Relaxed surfaces of Mn4Ir7Ge6 (Im-3m)

Miller indices refer to the conventional cell with roughly a = 8.0 Å. A slab's termination, or an adsorbate's site, needn't be the most stable one. Unless it was free, the lattice is the bulk crystal's, which may come from another functional.

A (211) slab with H added as an adsorbate (18 Ge, 1 H, 21 Ir and 12 Mn atoms, net moment 49.4 μB), relaxed in RPBE with the first 28 atoms held:
52
Lattice="7.035 0 0 0 11.4881 0 0 0 24.269" pbc="T T F"
Ge 6.246 11.413 6.249
Mn 5.992 2.658 6.297
Ge 1.496 3.849 6.485
Ge 1.35 7.709 6.559
Ir 1.312 1.406 6.957
Ir 1.349 10.162 6.956
Mn 3.644 0.013 7.388
Ir 3.536 2.874 7.465
Ir 0.207 5.725 7.573
Ir 3.395 8.604 7.646
Mn 3.132 5.796 7.672
Ge 5.576 7.483 8.367
Ir 5.826 10.051 8.404
Ir 5.86 1.419 8.516
Ge 5.543 4.103 8.514
Ge 0.86 0.008 8.965
Mn 1.097 2.973 9.191
Mn 1.122 8.558 9.203
Ge 1.401 5.74 9.691
Ge 3.77 1.774 9.856
Ge 3.799 9.73 9.888
Ir 3.489 4.278 10.009
Ir 3.562 7.185 10.057
Ir 5.862 2.976 10.884
Mn 5.862 5.787 10.884
Ir 5.862 8.546 10.884
Mn 5.862 11.395 10.884
Ir 2.345 11.484 10.884
Ir 1.121 7.172 11.711
Ir 1.213 4.27 11.805
Ge 0.916 1.778 11.925
Ge 0.897 9.724 11.869
Ge 3.291 5.731 12.079
Mn 3.565 2.928 12.543
Mn 3.579 8.524 12.576
Ge 3.841 11.472 12.797
Ir 5.867 1.414 13.247
Ge 6.153 4.105 13.245
Ge 6.156 7.488 13.402
Ir 5.909 10.05 13.356
Mn 1.554 5.824 14.102
Ir 1.298 8.607 14.116
Ir 4.479 5.757 14.198
Mn 1.051 0 14.356
Ir 1.088 2.933 14.411
Ir 3.414 1.416 14.795
Ir 3.338 10.164 14.81
Ge 3.228 3.855 15.222
Ge 3.334 7.726 15.237
Mn 5.676 2.653 15.492
Ge 5.467 11.403 15.519
H 0.601 2.575 15.943

A (211) slab with H added as an adsorbate (18 Ge, 1 H, 21 Ir and 12 Mn atoms, net moment 49.8 μB), relaxed in RPBE with the first 28 atoms held:
52
Lattice="7.035 0 0 0 11.4881 0 0 0 24.269" pbc="T T F"
Ge 6.246 11.413 6.249
Mn 5.992 2.658 6.297
Ge 1.496 3.849 6.485
Ge 1.35 7.709 6.559
Ir 1.312 1.406 6.957
Ir 1.349 10.162 6.956
Mn 3.644 0.013 7.388
Ir 3.536 2.874 7.465
Ir 0.207 5.725 7.573
Ir 3.395 8.604 7.646
Mn 3.132 5.796 7.672
Ge 5.576 7.483 8.367
Ir 5.826 10.051 8.404
Ir 5.86 1.419 8.516
Ge 5.543 4.103 8.514
Ge 0.86 0.008 8.965
Mn 1.097 2.973 9.191
Mn 1.122 8.558 9.203
Ge 1.401 5.74 9.691
Ge 3.77 1.774 9.856
Ge 3.799 9.73 9.888
Ir 3.489 4.278 10.009
Ir 3.562 7.185 10.057
Ir 5.862 2.976 10.884
Mn 5.862 5.787 10.884
Ir 5.862 8.546 10.884
Mn 5.862 11.395 10.884
Ir 2.345 11.484 10.884
Ir 1.145 7.199 11.715
Ir 1.207 4.277 11.751
Ge 0.92 1.779 11.902
Ge 0.883 9.727 11.904
Ge 3.292 5.746 12.08
Mn 3.543 8.6 12.529
Mn 3.596 2.985 12.571
Ge 3.823 0.022 12.819
Ir 5.862 1.438 13.248
Ge 6.186 4.11 13.238
Ge 6.14 7.495 13.385
Ir 5.855 10.058 13.353
Mn 1.542 5.786 14.084
Ir 4.504 5.718 14.19
Ir 1.257 8.555 14.17
Mn 1.024 0.116 14.349
Ir 1.14 2.894 14.306
Ir 3.388 1.466 14.808
Ir 3.357 10.158 14.85
Ge 3.383 7.701 15.143
Ge 3.176 3.884 15.286
H 1.631 9.926 15.362
Mn 5.731 2.698 15.466
Ge 5.452 11.437 15.501

A (211) slab with H added as an adsorbate (18 Ge, 1 H, 21 Ir and 12 Mn atoms, net moment 49.8 μB), relaxed in RPBE with the first 28 atoms held:
52
Lattice="7.035 0 0 0 11.4881 0 0 0 24.269" pbc="T T F"
Ge 6.246 11.413 6.249
Mn 5.992 2.658 6.297
Ge 1.496 3.849 6.485
Ge 1.35 7.709 6.559
Ir 1.312 1.406 6.957
Ir 1.349 10.162 6.956
Mn 3.644 0.013 7.388
Ir 3.536 2.874 7.465
Ir 0.207 5.725 7.573
Ir 3.395 8.604 7.646
Mn 3.132 5.796 7.672
Ge 5.576 7.483 8.367
Ir 5.826 10.051 8.404
Ir 5.86 1.419 8.516
Ge 5.543 4.103 8.514
Ge 0.86 0.008 8.965
Mn 1.097 2.973 9.191
Mn 1.122 8.558 9.203
Ge 1.401 5.74 9.691
Ge 3.77 1.774 9.856
Ge 3.799 9.73 9.888
Ir 3.489 4.278 10.009
Ir 3.562 7.185 10.057
Ir 5.862 2.976 10.884
Mn 5.862 5.787 10.884
Ir 5.862 8.546 10.884
Mn 5.862 11.395 10.884
Ir 2.345 11.484 10.884
Ir 1.148 7.199 11.737
Ir 1.193 4.289 11.752
Ge 0.921 1.778 11.909
Ge 0.899 9.719 11.93
Ge 3.281 5.758 12.088
Mn 3.557 8.634 12.491
Mn 3.591 3.007 12.588
Ge 3.822 0.056 12.796
Ge 6.176 4.098 13.245
Ir 5.87 1.431 13.258
Ir 5.85 10.071 13.327
Ge 6.118 7.48 13.381
Mn 1.512 5.752 14.103
Ir 4.482 5.692 14.204
Ir 1.14 2.883 14.31
Ir 1.205 8.558 14.26
Mn 1.027 0.015 14.386
Ir 3.359 1.41 14.81
Ir 3.357 10.124 14.759
Ge 3.33 7.679 15.123
Ge 3.179 3.84 15.313
Mn 5.719 2.672 15.472
Ge 5.436 11.421 15.51
H 0.562 8.889 15.69

A (211) slab (18 Ge, 21 Ir and 12 Mn atoms, net moment 49.6 μB), relaxed in RPBE with the first 28 atoms held:
51
Lattice="7.035 0 0 0 11.4881 0 0 0 24.269" pbc="T T F"
Ge 6.246 11.413 6.249
Mn 5.992 2.658 6.297
Ge 1.496 3.849 6.485
Ge 1.35 7.709 6.559
Ir 1.312 1.406 6.957
Ir 1.349 10.162 6.956
Mn 3.644 0.013 7.388
Ir 3.536 2.874 7.465
Ir 0.207 5.725 7.573
Ir 3.395 8.604 7.646
Mn 3.132 5.796 7.672
Ge 5.576 7.483 8.367
Ir 5.826 10.051 8.404
Ir 5.86 1.419 8.516
Ge 5.543 4.103 8.514
Ge 0.86 0.008 8.965
Mn 1.097 2.973 9.191
Mn 1.122 8.558 9.203
Ge 1.401 5.74 9.691
Ge 3.77 1.774 9.856
Ge 3.799 9.73 9.888
Ir 3.489 4.278 10.009
Ir 3.562 7.185 10.057
Ir 5.862 2.976 10.884
Mn 5.862 5.787 10.884
Ir 5.862 8.546 10.884
Mn 5.862 11.395 10.884
Ir 2.345 11.484 10.884
Ir 1.129 7.185 11.713
Ir 1.198 4.278 11.761
Ge 0.911 1.77 11.91
Ge 0.892 9.73 11.88
Ge 3.291 5.728 12.079
Mn 3.574 2.927 12.551
Mn 3.576 8.533 12.577
Ge 3.829 11.477 12.805
Ir 5.857 1.418 13.25
Ge 6.17 4.102 13.253
Ge 6.153 7.482 13.404
Ir 5.901 10.049 13.366
Mn 1.554 5.802 14.093
Ir 1.296 8.605 14.122
Ir 4.482 5.735 14.199
Ir 1.147 2.869 14.301
Mn 1.04 0.016 14.391
Ir 3.375 1.402 14.811
Ir 3.334 10.163 14.819
Ge 3.338 7.712 15.224
Ge 3.196 3.848 15.255
Mn 5.738 2.65 15.473
Ge 5.475 11.412 15.522
